Relaxed structures from a DFT study of O on S's site in free-standing monolayer MoS2 (2H) under 2% biaxial tension

They can include metastable forms and reference structures, such as a clean host or a free molecule. Learned potentials proposed many of the starting structures, and made any amorphous part.

A slab (Mo36OS71, charge +2, net moment 2 μB), relaxed in r2SCAN+rVV10:
108
Lattice="19.4144 0 0 -9.7072 16.8134 0 0 0 19" pbc="T T F"
S -0.001 1.868 7.859
S 3.231 1.881 8.03
S 16.186 1.88 8.018
S -1.624 4.66 8.019
S 1.625 4.661 8.028
S 0.001 7.476 8.039
S -8.102 15.878 8.03
S -4.847 15.876 8.044
S 4.852 15.877 8.038
S 8.102 15.877 8.026
S 6.471 1.872 8.057
S 9.709 1.877 8.066
S 12.949 1.875 8.056
S 4.857 4.672 8.056
S 8.09 4.673 8.067
S 11.325 4.675 8.067
S 14.559 4.672 8.051
S -3.239 7.465 8.056
S 3.241 7.47 8.055
S 6.475 7.471 8.067
S 9.708 7.472 8.071
S 12.939 7.471 8.067
S -4.861 10.27 8.067
S -1.625 10.27 8.061
S 1.624 10.272 8.06
S 4.864 10.269 8.062
S 8.092 10.273 8.067
S 11.323 10.274 8.068
S -6.475 13.077 8.058
S -3.24 13.075 8.061
S 0 13.077 8.065
S 3.241 13.073 8.06
S 6.477 13.075 8.055
S 9.708 13.074 8.055
S -1.617 15.884 8.06
S 1.619 15.887 8.06
Mo 0.002 0.092 9.512
Mo -1.547 2.761 9.503
Mo 1.538 2.755 9.513
Mo 3.219 0.01 9.559
Mo 6.465 0.005 9.589
Mo 9.705 0.006 9.595
Mo 12.956 0.004 9.585
Mo 16.193 0.009 9.555
Mo 4.84 2.803 9.583
Mo 8.086 2.804 9.599
Mo 11.333 2.809 9.598
Mo 14.584 2.804 9.579
Mo -3.226 5.585 9.579
Mo -0.001 5.588 9.555
Mo 3.226 5.592 9.582
Mo 6.468 5.602 9.6
Mo 9.707 5.604 9.605
Mo 12.949 5.601 9.599
Mo -1.616 8.394 9.586
Mo 1.618 8.397 9.586
Mo 4.854 8.401 9.598
Mo 8.091 8.406 9.605
Mo 11.325 8.408 9.605
Mo 14.558 8.397 9.598
Mo -3.242 11.208 9.596
Mo -0.006 11.201 9.592
Mo 3.247 11.203 9.594
Mo 6.477 11.212 9.598
Mo 9.707 11.214 9.6
Mo 12.939 11.212 9.6
Mo -8.098 14.025 9.583
Mo -4.861 14.015 9.589
Mo -1.619 14.012 9.593
Mo 1.623 14.02 9.592
Mo 4.862 14.016 9.585
Mo 8.096 14.026 9.581
O 0 1.868 10.548
S 3.167 1.871 11.082
S 6.455 1.867 11.126
S 9.71 1.873 11.131
S 12.968 1.87 11.121
S 16.254 1.87 11.082
S -1.582 4.605 11.082
S 1.583 4.614 11.08
S 4.837 4.661 11.124
S 8.085 4.668 11.138
S 11.332 4.67 11.136
S 14.581 4.659 11.123
S 0.001 7.448 11.111
S -3.225 7.451 11.122
S 3.227 7.458 11.124
S 6.468 7.47 11.138
S 9.708 7.472 11.141
S 12.946 7.467 11.136
S -4.857 10.271 11.131
S -1.62 10.263 11.123
S 1.621 10.266 11.121
S 4.859 10.272 11.133
S 8.09 10.28 11.138
S 11.324 10.281 11.138
S -6.48 13.094 11.126
S -3.243 13.08 11.125
S 0.001 13.077 11.12
S 3.246 13.08 11.121
S 6.48 13.093 11.124
S 9.707 13.097 11.125
S -8.126 15.94 11.082
S -4.87 15.89 11.113
S -1.623 15.884 11.125
S 1.628 15.887 11.122
S 4.877 15.891 11.11
S 8.121 15.938 11.08

A slab (Mo36OS71, charge +1, net moment 1 μB), relaxed in r2SCAN+rVV10:
108
Lattice="19.4144 0 0 -9.7072 16.8134 0 0 0 19" pbc="T T F"
S 0.002 1.867 7.861
S 3.227 1.882 8.022
S 16.19 1.881 8.021
S -1.624 4.656 8.021
S 1.625 4.655 8.022
S 0.001 7.472 8.042
S -8.105 15.881 8.023
S -4.853 15.88 8.042
S 4.855 15.879 8.041
S 8.107 15.88 8.022
S 6.467 1.873 8.057
S 9.709 1.871 8.064
S 12.95 1.873 8.056
S 4.857 4.672 8.053
S 8.091 4.672 8.067
S 11.326 4.671 8.067
S 14.559 4.672 8.054
S -3.236 7.465 8.057
S 3.238 7.465 8.057
S 6.474 7.472 8.067
S 9.708 7.473 8.071
S 12.943 7.472 8.067
S -4.856 10.273 8.065
S -1.619 10.273 8.058
S 1.62 10.273 8.058
S 4.857 10.273 8.064
S 8.091 10.274 8.067
S 11.325 10.274 8.068
S -6.477 13.079 8.058
S -3.237 13.076 8.058
S 0.001 13.077 8.058
S 3.239 13.076 8.058
S 6.479 13.08 8.057
S 9.708 13.074 8.054
S -1.618 15.881 8.058
S 1.619 15.881 8.057
Mo 0.001 0.089 9.508
Mo -1.54 2.758 9.507
Mo 1.542 2.758 9.508
Mo 3.218 0.011 9.556
Mo 6.463 0.003 9.586
Mo 9.708 0.001 9.594
Mo 12.954 0.003 9.586
Mo 16.199 0.011 9.555
Mo 4.834 2.804 9.58
Mo 8.085 2.802 9.598
Mo 11.333 2.802 9.597
Mo 14.584 2.803 9.58
Mo -3.225 5.585 9.58
Mo 0 5.582 9.556
Mo 3.227 5.585 9.58
Mo 6.468 5.601 9.599
Mo 9.708 5.603 9.604
Mo 12.949 5.601 9.599
Mo -4.85 8.401 9.598
Mo -1.615 8.397 9.586
Mo 1.616 8.397 9.586
Mo 4.851 8.401 9.598
Mo 8.089 8.407 9.604
Mo 11.327 8.407 9.604
Mo -6.473 11.214 9.598
Mo -3.236 11.208 9.594
Mo 0.001 11.206 9.592
Mo 3.238 11.208 9.594
Mo 6.475 11.214 9.598
Mo 9.708 11.215 9.599
Mo -8.1 14.029 9.581
Mo -4.86 14.018 9.587
Mo -1.619 14.012 9.592
Mo 1.621 14.012 9.591
Mo 4.862 14.018 9.586
Mo 8.102 14.029 9.58
O 0 1.868 10.562
S 3.161 1.872 11.084
S 6.45 1.868 11.121
S 9.709 1.867 11.13
S 12.968 1.868 11.121
S 16.256 1.871 11.084
S -1.582 4.603 11.084
S 1.583 4.602 11.084
S 4.837 4.66 11.123
S 8.085 4.667 11.135
S 11.332 4.666 11.135
S 14.579 4.66 11.123
S 0.001 7.444 11.109
S -3.223 7.452 11.122
S 3.225 7.452 11.121
S 6.467 7.47 11.135
S 9.708 7.473 11.139
S 12.95 7.47 11.135
S -4.852 10.275 11.131
S -1.616 10.267 11.124
S 1.618 10.267 11.124
S 4.854 10.275 11.13
S 8.09 10.282 11.135
S 11.326 10.282 11.136
S -6.482 13.097 11.122
S -3.241 13.082 11.124
S 0.001 13.077 11.125
S 3.243 13.082 11.123
S 6.484 13.097 11.121
S 9.708 13.098 11.123
S -8.13 15.944 11.084
S -4.878 15.894 11.11
S -1.624 15.882 11.124
S 1.626 15.882 11.123
S 4.88 15.893 11.109
S 8.132 15.944 11.084

A slab (Mo36OS71), relaxed in r2SCAN+rVV10:
108
Lattice="19.4144 0 0 -9.7072 16.8134 0 0 0 19" pbc="T T F"
S 0.001 1.868 7.862
S 3.226 1.882 8.017
S 16.19 1.882 8.017
S -1.624 4.654 8.017
S 1.626 4.654 8.017
S 4.857 4.672 8.048
S 14.559 4.672 8.048
S 0.001 7.47 8.038
S 9.708 13.074 8.048
S -8.106 15.881 8.017
S -4.855 15.88 8.038
S 4.856 15.88 8.037
S 8.108 15.881 8.017
S 6.466 1.873 8.052
S 9.708 1.872 8.06
S 12.95 1.873 8.052
S 8.09 4.671 8.063
S 11.326 4.671 8.063
S -3.236 7.464 8.052
S 3.238 7.464 8.052
S 6.473 7.472 8.063
S 9.708 7.473 8.066
S 12.943 7.472 8.063
S -4.856 10.273 8.06
S -1.619 10.272 8.055
S 1.62 10.272 8.055
S 4.857 10.273 8.06
S 8.091 10.274 8.063
S 11.325 10.274 8.063
S -6.478 13.08 8.052
S -3.238 13.077 8.055
S 0.001 13.077 8.055
S 3.239 13.077 8.054
S 6.48 13.08 8.052
S -1.618 15.882 8.055
S 1.62 15.882 8.054
Mo 0.001 0.089 9.506
Mo -1.54 2.758 9.506
Mo 1.542 2.758 9.506
Mo 3.216 0.012 9.553
Mo 6.461 0.004 9.584
Mo 9.708 0.002 9.592
Mo 12.955 0.004 9.584
Mo 16.2 0.012 9.553
Mo 4.832 2.805 9.578
Mo 8.084 2.802 9.595
Mo 11.332 2.802 9.595
Mo 14.584 2.804 9.578
Mo 0.001 5.581 9.553
Mo 3.227 5.584 9.578
Mo 6.467 5.602 9.596
Mo 9.708 5.603 9.601
Mo 12.948 5.601 9.596
Mo 16.188 5.584 9.578
Mo -4.85 8.401 9.595
Mo -1.615 8.395 9.584
Mo 1.616 8.395 9.584
Mo 4.851 8.401 9.595
Mo 8.089 8.407 9.601
Mo 11.327 8.407 9.601
Mo -6.474 11.215 9.595
Mo -3.237 11.208 9.592
Mo 0.001 11.206 9.59
Mo 3.238 11.208 9.592
Mo 6.475 11.215 9.595
Mo 9.708 11.215 9.596
Mo -4.862 14.018 9.584
Mo -1.62 14.013 9.59
Mo 1.621 14.013 9.59
Mo 4.863 14.018 9.584
Mo 8.103 14.029 9.578
Mo 11.313 14.029 9.578
O 0 1.868 10.569
S 3.159 1.872 11.085
S 6.448 1.869 11.122
S 9.708 1.868 11.129
S 12.968 1.869 11.121
S 16.257 1.872 11.085
S -1.582 4.602 11.085
S 1.583 4.601 11.085
S 4.837 4.66 11.123
S 8.084 4.667 11.134
S 11.331 4.667 11.134
S 14.579 4.66 11.122
S 0.001 7.441 11.108
S -3.224 7.451 11.121
S 3.225 7.451 11.122
S 6.466 7.469 11.134
S 9.708 7.473 11.138
S 12.949 7.469 11.134
S -4.853 10.275 11.129
S -1.616 10.266 11.123
S 1.617 10.266 11.123
S 4.854 10.275 11.129
S 8.09 10.281 11.134
S 11.326 10.281 11.134
S -6.484 13.098 11.122
S -3.243 13.082 11.123
S 0.001 13.077 11.125
S 3.244 13.082 11.123
S 6.485 13.098 11.121
S 9.708 13.097 11.123
S -8.131 15.944 11.085
S -4.88 15.895 11.109
S -1.625 15.883 11.123
S 1.627 15.883 11.123
S 4.881 15.895 11.108
S 8.132 15.944 11.085

A slab (Mo36OS71), relaxed in HSE06:
108
Lattice="19.28 0 0 -9.64 16.697 0 0 0 19" pbc="T T F"
S 0.001 1.855 7.875
S 3.203 1.87 8.025
S 16.079 1.87 8.023
S -1.613 4.621 8.024
S 1.613 4.621 8.025
S 0 7.418 8.043
S -8.051 15.772 8.025
S -4.822 15.77 8.043
S 4.822 15.77 8.041
S 8.052 15.772 8.024
S 6.42 1.861 8.057
S 9.64 1.859 8.064
S 12.86 1.861 8.056
S 4.823 4.639 8.053
S 8.033 4.639 8.067
S 11.247 4.639 8.066
S 14.458 4.64 8.052
S -3.215 7.412 8.057
S 3.215 7.412 8.057
S 6.428 7.42 8.067
S 9.64 7.421 8.07
S 12.852 7.42 8.066
S -4.823 10.202 8.064
S -1.609 10.201 8.058
S 1.608 10.201 8.058
S 4.823 10.202 8.063
S 8.035 10.203 8.067
S 11.246 10.203 8.067
S -6.434 12.989 8.057
S -3.217 12.986 8.059
S 0 12.986 8.058
S 3.216 12.986 8.057
S 6.435 12.989 8.056
S 9.64 12.984 8.053
S -1.608 15.772 8.058
S 1.608 15.772 8.057
Mo 0.001 0.086 9.507
Mo -1.531 2.739 9.507
Mo 1.532 2.739 9.507
Mo 3.194 0.011 9.553
Mo 6.416 0.004 9.581
Mo 9.64 0.002 9.587
Mo 12.864 0.004 9.579
Mo 16.086 0.011 9.551
Mo 4.799 2.786 9.576
Mo 8.027 2.783 9.591
Mo 11.253 2.783 9.59
Mo 14.482 2.786 9.574
Mo 0 5.543 9.552
Mo 3.205 5.545 9.575
Mo 16.075 5.545 9.574
Mo 6.422 5.563 9.592
Mo 9.64 5.565 9.597
Mo 12.858 5.563 9.591
Mo -4.817 8.343 9.591
Mo -1.605 8.337 9.58
Mo 1.605 8.337 9.58
Mo 4.817 8.343 9.591
Mo 8.033 8.349 9.597
Mo 11.247 8.349 9.597
Mo -6.43 11.137 9.591
Mo -3.215 11.13 9.587
Mo 0 11.128 9.585
Mo 3.215 11.13 9.587
Mo 6.43 11.137 9.59
Mo 9.64 11.137 9.592
Mo -4.828 13.921 9.581
Mo -1.609 13.916 9.585
Mo 1.609 13.916 9.584
Mo 4.829 13.921 9.579
Mo 8.047 13.931 9.574
Mo 11.233 13.931 9.575
O 0.001 1.855 10.561
S 3.14 1.859 11.076
S 6.404 1.856 11.11
S 9.641 1.855 11.116
S 12.877 1.856 11.108
S 16.14 1.859 11.075
S -1.574 4.573 11.076
S 1.573 4.572 11.076
S 4.804 4.629 11.112
S 8.028 4.635 11.122
S 11.252 4.634 11.121
S 14.476 4.628 11.111
S -3.203 7.4 11.109
S 0 7.392 11.097
S 3.203 7.4 11.109
S 6.421 7.418 11.122
S 9.64 7.421 11.125
S 12.859 7.418 11.121
S -4.82 10.204 11.117
S -1.606 10.195 11.11
S 1.606 10.195 11.11
S 4.82 10.204 11.116
S 8.033 10.21 11.121
S 11.247 10.21 11.122
S -6.439 13.006 11.11
S -3.22 12.991 11.111
S 0 12.986 11.111
S 3.221 12.992 11.109
S 6.439 13.006 11.109
S 9.64 13.005 11.111
S -8.073 15.831 11.076
S -4.845 15.784 11.098
S -1.614 15.773 11.11
S 1.615 15.773 11.109
S 4.846 15.784 11.096
S 8.074 15.831 11.075

A slab (Mo36OS71, charge -1, net moment 1 μB), relaxed in r2SCAN+rVV10:
108
Lattice="19.4144 0 0 -9.7072 16.8134 0 0 0 19" pbc="T T F"
S -0.001 1.868 7.857
S 3.228 1.881 8.018
S 16.187 1.881 8.018
S -1.626 4.656 8.017
S 1.626 4.657 8.018
S -0.001 7.473 8.041
S -8.105 15.879 8.018
S -4.855 15.879 8.041
S 4.853 15.879 8.041
S 8.104 15.877 8.018
S 6.468 1.873 8.057
S 9.707 1.871 8.068
S 12.948 1.872 8.059
S 4.857 4.673 8.053
S 8.091 4.67 8.072
S 11.325 4.671 8.072
S 14.557 4.672 8.055
S -3.237 7.466 8.058
S 3.237 7.465 8.057
S 6.474 7.472 8.071
S 9.706 7.472 8.077
S 12.941 7.471 8.072
S -4.857 10.273 8.068
S -1.62 10.272 8.061
S 1.62 10.274 8.06
S 4.856 10.273 8.067
S 8.09 10.272 8.071
S 11.325 10.273 8.072
S -6.478 13.077 8.058
S -3.237 13.076 8.061
S -0.001 13.077 8.062
S 3.237 13.075 8.06
S 6.479 13.078 8.057
S 9.707 13.072 8.053
S -1.618 15.88 8.061
S 1.619 15.882 8.061
Mo 0 0.089 9.501
Mo -1.542 2.757 9.5
Mo 1.54 2.757 9.501
Mo 3.215 0.012 9.551
Mo 6.461 0.003 9.586
Mo 9.707 0.001 9.597
Mo 12.953 0.003 9.587
Mo 16.198 0.011 9.552
Mo 4.832 2.804 9.579
Mo 8.083 2.801 9.6
Mo 11.332 2.801 9.601
Mo 14.584 2.803 9.58
Mo -3.225 5.584 9.579
Mo -0.001 5.581 9.552
Mo 3.227 5.584 9.578
Mo 6.466 5.601 9.601
Mo 9.707 5.602 9.609
Mo 12.948 5.601 9.602
Mo -4.85 8.401 9.601
Mo -1.616 8.395 9.586
Mo 1.616 8.396 9.586
Mo 4.85 8.401 9.6
Mo 8.088 8.406 9.608
Mo 11.326 8.406 9.609
Mo -6.474 11.214 9.601
Mo -3.237 11.208 9.597
Mo 0 11.206 9.594
Mo 3.237 11.208 9.596
Mo 6.474 11.214 9.6
Mo 9.707 11.214 9.601
Mo -4.862 14.018 9.587
Mo -1.621 14.012 9.594
Mo 1.62 14.012 9.594
Mo 4.862 14.017 9.586
Mo 8.102 14.028 9.579
Mo 11.312 14.028 9.579
O -0.001 1.868 10.56
S 3.157 1.872 11.08
S 6.447 1.868 11.122
S 9.707 1.867 11.132
S 12.969 1.867 11.122
S 16.259 1.872 11.081
S -1.581 4.599 11.081
S 1.583 4.6 11.079
S 4.833 4.659 11.122
S 8.083 4.665 11.137
S 11.332 4.666 11.138
S 14.58 4.659 11.123
S 0 7.44 11.107
S 3.223 7.449 11.121
S -3.222 7.45 11.122
S 6.465 7.469 11.137
S 9.706 7.472 11.143
S 12.95 7.468 11.138
S -4.853 10.275 11.133
S -1.617 10.264 11.124
S 1.617 10.265 11.124
S 4.852 10.275 11.131
S 8.089 10.281 11.138
S 11.326 10.282 11.138
S -6.484 13.098 11.122
S -3.243 13.083 11.125
S -0.001 13.077 11.126
S 3.243 13.082 11.124
S 6.485 13.099 11.122
S 9.706 13.099 11.123
S -8.133 15.946 11.08
S -4.883 15.896 11.107
S -1.627 15.882 11.124
S 1.627 15.883 11.125
S 4.881 15.895 11.107
S 8.133 15.944 11.08

A slab (Mo36OS71, charge -1, net moment 1 μB), relaxed in r2SCAN+rVV10:
108
Lattice="19.4144 0 0 -9.7072 16.8134 0 0 0 19" pbc="T T F"
S -0.001 1.868 7.857
S 3.228 1.881 8.017
S 16.187 1.882 8.017
S -1.626 4.656 8.016
S 1.626 4.657 8.018
S -0.001 7.473 8.041
S -8.104 15.879 8.018
S -4.854 15.879 8.041
S 4.853 15.879 8.041
S 8.105 15.877 8.018
S 6.468 1.873 8.057
S 9.707 1.871 8.068
S 12.948 1.872 8.058
S 4.858 4.673 8.052
S 8.091 4.67 8.072
S 11.326 4.671 8.072
S 14.557 4.673 8.054
S -3.237 7.466 8.058
S 3.238 7.465 8.057
S 6.474 7.472 8.072
S 9.707 7.472 8.077
S 12.942 7.471 8.073
S -4.857 10.273 8.068
S -1.62 10.272 8.061
S 1.62 10.274 8.06
S 4.856 10.273 8.068
S 8.09 10.272 8.072
S 11.325 10.273 8.072
S -6.478 13.077 8.058
S -3.237 13.076 8.06
S -0.001 13.077 8.061
S 3.237 13.075 8.06
S 6.479 13.078 8.057
S 9.707 13.072 8.053
S -1.618 15.88 8.06
S 1.619 15.882 8.061
Mo 0 0.089 9.5
Mo -1.542 2.758 9.499
Mo 1.54 2.757 9.501
Mo 3.215 0.012 9.551
Mo 6.461 0.003 9.586
Mo 9.707 0.001 9.596
Mo 12.954 0.003 9.586
Mo 16.198 0.011 9.552
Mo 4.832 2.804 9.578
Mo 8.084 2.801 9.6
Mo 11.332 2.801 9.601
Mo 14.584 2.803 9.579
Mo -3.225 5.584 9.579
Mo -0.001 5.581 9.551
Mo 3.227 5.584 9.578
Mo 6.467 5.601 9.601
Mo 9.708 5.602 9.609
Mo 12.948 5.601 9.602
Mo -4.85 8.401 9.601
Mo -1.616 8.395 9.586
Mo 1.616 8.396 9.586
Mo 4.85 8.401 9.6
Mo 8.089 8.406 9.609
Mo 11.326 8.407 9.609
Mo -6.474 11.214 9.601
Mo -3.237 11.208 9.596
Mo 0 11.206 9.593
Mo 3.237 11.208 9.596
Mo 6.474 11.214 9.6
Mo 9.707 11.214 9.601
Mo -4.861 14.018 9.586
Mo -1.62 14.012 9.594
Mo 1.62 14.012 9.593
Mo 4.862 14.017 9.586
Mo 8.102 14.028 9.578
Mo 11.313 14.028 9.579
O -0.003 1.868 10.56
S 3.157 1.872 11.079
S 6.447 1.868 11.122
S 9.707 1.866 11.132
S 12.97 1.867 11.122
S 16.259 1.872 11.081
S -1.581 4.599 11.08
S 1.583 4.6 11.079
S 4.833 4.659 11.121
S 8.083 4.664 11.138
S 11.333 4.665 11.138
S 14.581 4.659 11.122
S -3.222 7.45 11.122
S 0 7.44 11.106
S 3.223 7.449 11.121
S 6.465 7.469 11.137
S 9.707 7.472 11.143
S 12.95 7.468 11.138
S -4.853 10.276 11.132
S -1.616 10.264 11.124
S 1.617 10.265 11.124
S 4.852 10.275 11.132
S 8.089 10.281 11.138
S 11.326 10.283 11.138
S -6.484 13.098 11.122
S -3.243 13.083 11.124
S -0.001 13.077 11.126
S 3.243 13.082 11.124
S 6.485 13.099 11.121
S 9.706 13.1 11.122
S -8.132 15.946 11.079
S -4.883 15.896 11.106
S -1.627 15.882 11.124
S 1.628 15.883 11.124
S 4.881 15.895 11.106
S 8.133 15.944 11.079

A slab (Mo36OS71, charge -2), relaxed in r2SCAN+rVV10:
108
Lattice="19.4144 0 0 -9.7072 16.8134 0 0 0 19" pbc="T T F"
S 0.002 1.867 7.866
S 3.228 1.881 8.028
S 16.188 1.881 8.026
S -1.625 4.656 8.026
S 1.624 4.655 8.028
S 0 7.471 8.047
S -8.104 15.88 8.028
S -4.854 15.88 8.048
S 4.855 15.879 8.046
S 8.106 15.88 8.027
S 6.465 1.872 8.062
S 9.707 1.87 8.068
S 12.95 1.872 8.06
S 4.855 4.671 8.059
S 8.089 4.67 8.071
S 11.325 4.67 8.07
S 14.559 4.671 8.057
S -3.237 7.464 8.061
S 3.236 7.464 8.061
S 6.471 7.471 8.071
S 9.707 7.472 8.073
S 12.942 7.472 8.07
S -4.856 10.273 8.068
S -1.62 10.272 8.062
S 1.619 10.272 8.062
S 4.856 10.272 8.068
S 8.089 10.274 8.07
S 11.325 10.275 8.071
S -6.478 13.08 8.062
S -3.238 13.076 8.063
S 0 13.076 8.063
S 3.238 13.076 8.062
S 6.479 13.08 8.061
S 9.707 13.074 8.058
S -1.619 15.881 8.063
S 1.619 15.881 8.062
Mo 0.001 0.089 9.509
Mo -1.541 2.757 9.507
Mo 1.541 2.757 9.509
Mo 3.217 0.012 9.559
Mo 6.462 0.003 9.589
Mo 9.708 0.001 9.595
Mo 12.953 0.003 9.587
Mo 16.199 0.011 9.557
Mo 4.834 2.803 9.584
Mo 8.084 2.801 9.599
Mo 11.332 2.801 9.597
Mo 14.582 2.803 9.582
Mo -0.001 5.581 9.558
Mo 3.226 5.585 9.583
Mo 6.466 5.601 9.599
Mo 9.707 5.603 9.602
Mo 12.948 5.601 9.598
Mo 16.188 5.585 9.582
Mo -4.85 8.401 9.598
Mo -1.617 8.396 9.587
Mo 1.616 8.396 9.588
Mo 4.849 8.401 9.598
Mo 8.088 8.407 9.603
Mo 11.325 8.406 9.602
Mo -6.474 11.214 9.599
Mo -3.237 11.208 9.595
Mo 0 11.206 9.593
Mo 3.237 11.208 9.595
Mo 6.474 11.214 9.598
Mo 9.707 11.214 9.598
Mo -4.861 14.017 9.589
Mo -1.62 14.012 9.593
Mo 1.62 14.011 9.592
Mo 4.862 14.017 9.587
Mo 8.101 14.029 9.583
Mo 11.313 14.028 9.584
O 0.001 1.868 10.567
S 3.159 1.873 11.085
S 6.45 1.868 11.122
S 9.708 1.866 11.127
S 12.966 1.867 11.12
S 16.256 1.872 11.084
S -1.585 4.6 11.084
S 1.583 4.6 11.084
S 4.837 4.66 11.122
S 8.085 4.667 11.131
S 11.33 4.666 11.131
S 14.577 4.66 11.12
S -0.001 7.442 11.107
S -3.225 7.452 11.12
S 3.224 7.452 11.121
S 6.466 7.469 11.131
S 9.707 7.472 11.134
S 12.948 7.469 11.131
S -4.853 10.274 11.128
S -1.617 10.266 11.122
S 1.617 10.266 11.122
S 4.853 10.275 11.127
S 8.089 10.28 11.131
S 11.325 10.28 11.131
S -6.483 13.096 11.121
S -3.242 13.081 11.122
S 0 13.076 11.123
S 3.243 13.082 11.121
S 6.483 13.096 11.12
S 9.706 13.096 11.122
S -8.132 15.944 11.084
S -4.88 15.894 11.109
S -1.625 15.882 11.122
S 1.626 15.882 11.121
S 4.88 15.894 11.106
S 8.133 15.944 11.084

A slab (Mo36OS71, charge -2, net moment 2 μB), relaxed in r2SCAN+rVV10:
108
Lattice="19.4144 0 0 -9.7072 16.8134 0 0 0 19" pbc="T T F"
S 0 1.867 7.858
S 3.229 1.881 8.021
S 16.185 1.881 8.021
S -1.626 4.658 8.021
S 1.625 4.657 8.021
S 0 7.473 8.045
S -8.104 15.878 8.021
S -4.853 15.879 8.045
S 4.853 15.879 8.046
S 8.104 15.878 8.021
S 6.468 1.872 8.061
S 9.708 1.871 8.072
S 12.948 1.873 8.063
S 4.858 4.672 8.057
S 8.091 4.671 8.076
S 11.324 4.671 8.077
S 14.557 4.672 8.059
S -3.238 7.466 8.062
S 3.238 7.466 8.062
S 6.473 7.472 8.076
S 9.707 7.472 8.081
S 12.941 7.472 8.077
S -4.856 10.272 8.072
S -1.62 10.273 8.065
S 1.62 10.273 8.065
S 4.857 10.272 8.072
S 8.09 10.273 8.076
S 11.325 10.273 8.077
S -6.477 13.078 8.062
S -3.237 13.075 8.065
S 0 13.076 8.066
S 3.238 13.076 8.065
S 6.478 13.078 8.062
S 9.707 13.072 8.058
S -1.618 15.881 8.065
S 1.618 15.881 8.065
Mo 0 0.088 9.5
Mo -1.541 2.757 9.5
Mo 1.54 2.757 9.501
Mo 3.216 0.011 9.552
Mo 6.461 0.003 9.587
Mo 9.707 0.001 9.598
Mo 12.953 0.003 9.588
Mo 16.199 0.011 9.554
Mo 4.833 2.803 9.58
Mo 8.083 2.801 9.602
Mo 11.332 2.801 9.602
Mo 14.583 2.803 9.581
Mo -3.226 5.585 9.581
Mo 0 5.58 9.553
Mo 3.226 5.584 9.58
Mo 6.466 5.601 9.603
Mo 9.707 5.603 9.611
Mo 12.948 5.601 9.603
Mo -4.85 8.401 9.602
Mo -1.616 8.396 9.588
Mo 1.616 8.396 9.588
Mo 4.85 8.401 9.602
Mo 8.089 8.407 9.611
Mo 11.326 8.407 9.611
Mo -6.474 11.215 9.602
Mo -3.237 11.208 9.598
Mo 0 11.206 9.595
Mo 3.237 11.208 9.598
Mo 6.474 11.214 9.602
Mo 9.707 11.215 9.603
Mo -8.101 14.028 9.58
Mo -4.861 14.018 9.588
Mo -1.62 14.012 9.595
Mo 1.62 14.012 9.595
Mo 4.862 14.017 9.588
Mo 8.101 14.029 9.581
O -0.001 1.867 10.558
S 3.156 1.872 11.078
S 6.446 1.867 11.121
S 9.708 1.866 11.131
S 12.969 1.867 11.122
S 16.259 1.872 11.079
S -1.583 4.599 11.079
S 1.582 4.598 11.079
S 4.834 4.658 11.121
S 8.083 4.665 11.137
S 11.332 4.665 11.137
S 14.581 4.659 11.122
S 0 7.439 11.106
S 3.223 7.45 11.121
S -3.223 7.45 11.122
S 6.464 7.468 11.137
S 9.707 7.472 11.142
S 12.95 7.469 11.137
S -4.852 10.275 11.132
S -1.617 10.265 11.124
S 1.617 10.265 11.124
S 4.852 10.275 11.131
S 8.089 10.282 11.137
S 11.326 10.282 11.137
S -6.484 13.099 11.121
S -3.243 13.083 11.124
S 0 13.077 11.126
S 3.244 13.083 11.124
S 6.484 13.099 11.121
S 9.707 13.1 11.121
S -8.133 15.946 11.077
S -4.882 15.896 11.105
S -1.627 15.882 11.123
S 1.627 15.882 11.124
S 4.882 15.895 11.106
S 8.134 15.945 11.079
